Relaxed surfaces of Na3TaSe4 (P-421c)

Miller indices refer to the conventional cell with roughly a = 7.3 Å, c = 7.5 Å. A slab's termination, or an adsorbate's site, needn't be the most stable one. Unless it was free, the lattice is the bulk crystal's, which may come from another functional.

A (101) slab (12 Na, 16 Se and 4 Ta atoms), relaxed in r2SCAN+rVV10 with the first 8 atoms held:
32
Lattice="7.3373 0 0 0 10.5544 0 0 0 25.4485" pbc="T T F"
Se 1.586 2.882 11.885
Se 4.854 7.88 12.174
Na 3.669 5.045 12.33
Na 3.669 0.176 12.724
Na 0 5.454 12.724
Na 0 0.585 13.119
Se 1.185 8.304 13.275
Se 5.255 2.748 13.563
Se 0.97 2.691 7.963
Na 0.085 10.412 8.043
Na 7.303 5.571 8.1
Se 5.61 7.995 8.275
Na 3.543 2.371 9.639
Se 2.29 6.228 9.758
Se 2.53 10.018 9.808
Ta 3.854 8.022 9.964
Ta 7.282 2.688 10.139
Se 5.727 4.506 10.244
Se 6.035 0.663 10.465
Na 0.119 8.335 10.608
Na 3.788 7.849 14.841
Se 2.367 4.967 14.984
Se 2.058 1.124 15.204
Ta 3.614 2.942 15.309
Ta 0.186 8.163 15.484
Se 6.199 6.166 15.641
Se 5.959 9.956 15.69
Na 7.212 3.259 15.81
Se 1.942 8.19 17.173
Na 3.634 0.059 17.348
Na 3.754 5.772 17.406
Se 4.639 2.939 17.485

A (001) slab (12 Na, 16 Se and 4 Ta atoms), relaxed in r2SCAN+rVV10:
32
Lattice="7.3373 0 0 0 7.3373 0 0 0 29.0032" pbc="T T F"
Se 4.94 2.101 7.352
Se 2.398 5.237 7.352
Na 0 3.669 8.177
Ta 3.669 3.669 8.637
Na 0 0 9.09
Na 3.669 0 9.2
Se 2.08 2.419 9.993
Se 5.257 4.918 9.993
Se 5.739 1.197 11.283
Se 1.598 6.141 11.283
Na 0 3.669 11.942
Na 3.669 3.669 12.518
Ta 0 0 12.633
Na 3.669 0 13.181
Se 1.194 1.598 13.967
Se 6.144 5.739 13.967
Se 4.862 2.071 15.037
Se 2.475 5.266 15.037
Na 0 3.669 15.822
Ta 3.669 3.669 16.37
Na 0 0 16.485
Na 3.669 0 17.062
Se 2.07 2.472 17.72
Se 5.267 4.865 17.72
Se 5.748 1.249 19.01
Se 1.589 6.088 19.01
Na 0 3.669 19.803
Na 3.669 3.669 19.914
Ta 0 0 20.366
Na 3.669 0 20.826
Se 1.271 1.568 21.651
Se 6.066 5.769 21.651

A (110) slab (12 Na, 16 Se and 4 Ta atoms), relaxed in r2SCAN+rVV10 with the first 8 atoms held:
32
Lattice="7.5868 0 0 0 10.3765 0 0 0 25.2765" pbc="T T F"
Se 1.362 0.284 12.004
Se 5.155 4.905 12.004
Na 3.226 2.594 12.638
Na 7.019 2.594 12.638
Na 0.568 7.782 12.638
Na 4.361 7.782 12.638
Se 5.155 0.284 13.273
Se 1.362 4.905 13.273
Na 0.027 2.724 7.939
Se 1.153 10.296 8.041
Na 0.237 7.521 8.052
Se 5.822 5.213 8.159
Se 2.488 3.416 9.525
Ta 4.068 5.177 9.847
Na 3.59 10.161 9.888
Se 5.888 1.709 9.966
Se 2.698 7.163 9.973
Ta 7.502 10.333 10.107
Se 6.343 8.248 10.42
Na 0.23 5.224 10.494
Na 4.023 5.224 14.783
Se 2.55 8.248 14.857
Ta 3.709 10.333 15.169
Se 2.094 1.709 15.31
Se 6.491 7.163 15.303
Ta 0.274 5.177 15.429
Na 7.383 10.161 15.388
Se 6.281 3.416 15.752
Se 2.028 5.213 17.118
Na 4.031 7.521 17.225
Se 4.946 10.296 17.235
Na 3.82 2.724 17.338
